Relaxed structures from a DFT study of C2 adsorbed on Rh(211)

They can include metastable forms and reference structures, such as a clean host or a free molecule. Learned potentials proposed many of the starting structures, and made any amorphous part.

A slab (C2Rh72), relaxed in rev-vdW-DF2 with the first 36 atoms held:
74
Lattice="10.4379 0 0 -2.0876 10.227 0 0 0 22.5" pbc="T T F"
Rh 9.394 0.852 6
Rh 7.307 2.557 6
Rh 5.219 4.261 6
Rh 3.131 5.966 6
Rh 1.044 7.67 6
Rh -1.044 9.375 6
Rh 3.479 0 6.778
Rh 1.392 1.704 6.778
Rh -0.696 3.409 6.778
Rh 7.654 5.114 6.778
Rh 5.567 6.818 6.778
Rh 3.479 8.523 6.778
Rh 5.915 0.852 7.556
Rh 3.827 2.557 7.556
Rh 1.74 4.261 7.556
Rh -0.348 5.966 7.556
Rh 8.002 7.67 7.556
Rh 5.915 9.375 7.556
Rh 0 0 8.334
Rh 8.35 1.704 8.334
Rh 6.263 3.409 8.334
Rh 4.175 5.114 8.334
Rh 2.088 6.818 8.334
Rh 0 8.523 8.334
Rh 2.436 0.852 9.112
Rh 0.348 2.557 9.112
Rh 8.698 4.261 9.112
Rh 6.611 5.966 9.112
Rh 4.523 7.67 9.112
Rh 2.436 9.375 9.112
Rh 6.959 0 9.89
Rh 4.871 1.704 9.89
Rh 2.783 3.409 9.89
Rh 0.696 5.114 9.89
Rh -1.392 6.818 9.89
Rh 6.959 8.523 9.89
Rh 9.388 0.833 10.642
Rh 7.298 2.546 10.638
Rh 5.202 4.251 10.642
Rh 1.042 7.668 10.64
Rh 3.115 5.952 10.652
Rh -1.054 9.356 10.652
Rh 1.374 1.677 11.395
Rh 9.723 3.39 11.404
Rh 7.64 5.091 11.403
Rh 5.543 6.795 11.395
Rh 3.46 8.502 11.401
Rh 1.375 10.204 11.401
Rh 5.905 0.841 12.167
Rh 3.832 2.547 12.193
Rh 1.738 4.258 12.18
Rh -0.356 5.956 12.179
Rh 7.999 7.668 12.18
Rh 5.904 9.377 12.193
Rh 8.382 1.685 13.029
Rh 6.237 3.436 13.029
Rh 4.171 5.098 13.021
Rh 2.083 6.815 13.038
Rh -0.002 8.518 13.038
Rh 8.336 10.219 13.021
Rh 2.402 0.825 13.684
Rh 0.388 2.54 13.706
Rh 6.586 6.002 13.706
Rh 4.503 7.632 13.684
Rh 2.409 9.343 13.703
Rh 8.707 4.271 13.832
Rh 2.756 3.356 14.425
Rh 0.682 5.077 14.415
Rh 9.013 6.797 14.415
Rh 6.912 8.485 14.425
Rh 4.831 1.671 14.486
C 7.558 2.865 14.546
Rh 4.847 10.181 14.486
C 6.736 1.857 14.985

A slab (C2Rh72), relaxed in rev-vdW-DF2 with the first 36 atoms held:
74
Lattice="10.4379 0 0 -2.0876 10.227 0 0 0 22.5" pbc="T T F"
Rh 9.394 0.852 6
Rh 7.307 2.557 6
Rh 5.219 4.261 6
Rh 3.131 5.966 6
Rh 1.044 7.67 6
Rh -1.044 9.375 6
Rh 3.479 0 6.778
Rh 1.392 1.704 6.778
Rh -0.696 3.409 6.778
Rh 7.654 5.114 6.778
Rh 5.567 6.818 6.778
Rh 3.479 8.523 6.778
Rh 5.915 0.852 7.556
Rh 3.827 2.557 7.556
Rh 1.74 4.261 7.556
Rh -0.348 5.966 7.556
Rh 8.002 7.67 7.556
Rh 5.915 9.375 7.556
Rh 0 0 8.334
Rh 8.35 1.704 8.334
Rh 6.263 3.409 8.334
Rh 4.175 5.114 8.334
Rh 2.088 6.818 8.334
Rh 0 8.523 8.334
Rh 2.436 0.852 9.112
Rh 0.348 2.557 9.112
Rh 8.698 4.261 9.112
Rh 6.611 5.966 9.112
Rh 4.523 7.67 9.112
Rh 2.436 9.375 9.112
Rh 6.959 0 9.89
Rh 4.871 1.704 9.89
Rh 2.783 3.409 9.89
Rh 0.696 5.114 9.89
Rh -1.392 6.818 9.89
Rh 6.959 8.523 9.89
Rh 9.391 0.842 10.646
Rh 7.3 2.537 10.64
Rh 5.2 4.251 10.64
Rh 3.122 5.96 10.646
Rh 1.036 7.664 10.652
Rh -1.048 9.366 10.652
Rh 1.371 1.685 11.409
Rh 9.713 3.394 11.427
Rh 7.646 5.103 11.388
Rh 5.558 6.786 11.427
Rh 3.465 8.498 11.409
Rh 1.372 10.203 11.402
Rh 5.909 0.833 12.18
Rh 3.81 2.547 12.18
Rh 1.734 4.266 12.177
Rh -0.36 5.964 12.182
Rh 8.003 7.658 12.182
Rh 5.921 9.37 12.177
Rh 6.266 3.414 12.914
Rh 8.375 1.67 13.008
Rh 4.137 5.131 13.008
Rh 2.078 6.813 13.034
Rh 0.007 8.531 13.046
Rh 8.347 10.216 13.034
Rh 2.45 0.848 13.712
Rh 0.352 2.542 13.707
Rh 4.508 7.671 13.707
Rh 2.428 9.388 13.712
Rh 8.71 4.236 13.831
Rh 6.584 5.972 13.831
Rh 2.74 3.387 14.423
Rh 0.67 5.07 14.42
Rh -1.373 6.84 14.43
Rh 6.921 8.489 14.42
Rh 4.859 10.18 14.423
Rh 4.887 1.724 14.527
C 6.917 4.212 14.765
C 6.062 3.162 14.967
